Relaxed structures: Cmcm V2B3(010) on Fm-3m HfN(100)

9 cells of V2B3(010) on 8 of HfN(100), with [100] along [001]; the film is strained by +1.4% and −0.4% in the plane and +0.0% along its normal. The learned potential PET-MAD placed the film on the substrate, for up to three pairs of terminations. DFT then relaxed up to 6 Å on each side of the interface, with the rest of the substrate held and the rest of the film rigid, and the same atoms of each slab alone.

The strained slab of Cmcm V2B3(010) alone (108 B and 72 V atoms), relaxed in r2SCAN+rVV10:
180
Lattice="6.3839 6.3839 0 -6.3839 6.3839 0 0 0 30.24" pbc="T T F"
V 1.597 1.604 6.855
V -0.531 3.732 6.855
V 3.725 3.732 6.855
V -2.659 5.86 6.855
V 1.597 5.86 6.855
V 5.853 5.86 6.855
V -0.531 7.988 6.855
V 3.725 7.988 6.855
V 1.597 10.116 6.855
B -0.53 1.604 7.435
B -2.658 3.732 7.435
B 1.597 3.732 7.435
B -4.786 5.86 7.435
B -0.531 5.86 7.435
B 3.725 5.86 7.435
B -2.658 7.988 7.435
B 1.597 7.988 7.435
B -0.531 10.116 7.435
B 0.534 0.54 8.356
B -1.594 2.668 8.356
B 2.661 2.668 8.356
B -3.722 4.796 8.356
B 0.534 4.796 8.356
B 4.789 4.796 8.356
B -1.594 6.924 8.356
B 2.661 6.924 8.356
B 0.534 9.052 8.356
V 0.533 2.668 9.263
V -1.594 4.796 9.263
V 2.661 4.796 9.263
V -3.722 6.924 9.263
V 0.533 6.924 9.263
V 4.789 6.924 9.263
V -1.594 9.052 9.263
V 2.661 9.052 9.263
V 0.533 11.18 9.263
B 0.533 0.54 10.111
B -1.595 2.668 10.111
B 2.661 2.668 10.111
B -3.722 4.796 10.111
B 0.533 4.796 10.111
B 4.789 4.796 10.111
B -1.595 6.924 10.111
B 2.661 6.924 10.111
B 0.533 9.052 10.111
B -0.53 1.604 10.965
B -2.659 3.732 10.965
B 1.597 3.732 10.965
B -4.787 5.86 10.965
B -0.531 5.86 10.965
B 3.725 5.86 10.965
B -2.659 7.988 10.965
B 1.597 7.988 10.965
B -0.531 10.116 10.965
V 1.598 1.604 11.83
V -0.53 3.732 11.83
V 3.726 3.732 11.83
V -2.658 5.86 11.83
V 1.598 5.86 11.83
V 5.854 5.86 11.83
V -0.53 7.988 11.83
V 3.726 7.988 11.83
V 1.598 10.116 11.83
B -0.531 1.604 12.692
B -2.659 3.732 12.692
B 1.597 3.732 12.692
B -4.787 5.86 12.692
B -0.531 5.86 12.692
B 3.725 5.86 12.692
B -2.659 7.988 12.692
B 1.597 7.988 12.692
B -0.531 10.116 12.692
B 0.533 0.54 13.631
B -1.595 2.668 13.631
B 2.661 2.668 13.631
B -3.723 4.796 13.631
B 0.533 4.796 13.631
B 4.789 4.796 13.631
B -1.595 6.924 13.631
B 2.661 6.924 13.631
B 0.533 9.052 13.631
V 0.533 2.668 14.295
V -1.595 4.796 14.295
V 2.661 4.796 14.295
V -3.723 6.924 14.295
V 0.533 6.924 14.295
V 4.789 6.924 14.295
V -1.595 9.052 14.295
V 2.661 9.052 14.295
V 0.533 11.18 14.295
V 0.533 0.539 15.939
V -1.595 2.667 15.939
V 2.661 2.667 15.939
V -3.723 4.795 15.939
V 0.533 4.795 15.939
V 4.788 4.795 15.939
V -1.595 6.923 15.939
V 2.661 6.923 15.939
V 0.533 9.051 15.939
B 0.533 2.667 16.603
B -1.595 4.795 16.603
B 2.661 4.795 16.603
B -3.723 6.923 16.603
B 0.533 6.923 16.603
B 4.789 6.923 16.603
B -1.595 9.051 16.603
B 2.661 9.051 16.603
B 0.533 11.179 16.603
B 1.597 1.604 17.542
B -0.53 3.732 17.542
B 3.725 3.732 17.542
B -2.658 5.86 17.542
B 1.597 5.86 17.542
B 5.853 5.86 17.542
B -0.53 7.988 17.542
B 3.725 7.988 17.542
B 1.597 10.116 17.542
V -0.531 1.604 18.405
V -2.659 3.732 18.405
V 1.597 3.732 18.405
V -4.787 5.86 18.405
V -0.531 5.86 18.405
V 3.725 5.86 18.405
V -2.659 7.988 18.405
V 1.597 7.988 18.405
V -0.531 10.116 18.405
B 1.597 1.604 19.269
B -0.531 3.732 19.269
B 3.725 3.732 19.269
B -2.659 5.86 19.269
B 1.597 5.86 19.269
B 5.853 5.86 19.269
B -0.531 7.988 19.269
B 3.725 7.988 19.269
B 1.597 10.116 19.269
B 0.533 2.668 20.119
B -1.595 4.796 20.119
B 2.661 4.796 20.119
B -3.723 6.924 20.119
B 0.533 6.924 20.119
B 4.789 6.924 20.119
B -1.595 9.052 20.119
B 2.661 9.052 20.119
B 0.533 11.18 20.119
V 0.534 0.54 20.95
V -1.594 2.668 20.95
V 2.662 2.668 20.95
V -3.722 4.796 20.95
V 0.534 4.796 20.95
V 4.79 4.796 20.95
V -1.594 6.924 20.95
V 2.662 6.924 20.95
V 0.534 9.052 20.95
B 0.532 2.667 21.852
B -1.596 4.795 21.852
B 2.66 4.795 21.852
B -3.724 6.923 21.852
B 0.532 6.923 21.852
B 4.788 6.923 21.852
B -1.596 9.051 21.852
B 2.66 9.051 21.852
B 0.532 11.179 21.852
B 1.596 1.6 22.817
B -0.532 3.728 22.817
B 3.724 3.728 22.817
B -2.66 5.856 22.817
B 1.596 5.856 22.817
B 5.852 5.856 22.817
B -0.532 7.984 22.817
B 3.724 7.984 22.817
B 1.596 10.112 22.817
V -0.532 1.603 23.328
V -2.66 3.731 23.328
V 1.596 3.731 23.328
V -4.788 5.859 23.328
V -0.532 5.859 23.328
V 3.724 5.859 23.328
V -2.66 7.987 23.328
V 1.596 7.987 23.328
V -0.532 10.115 23.328
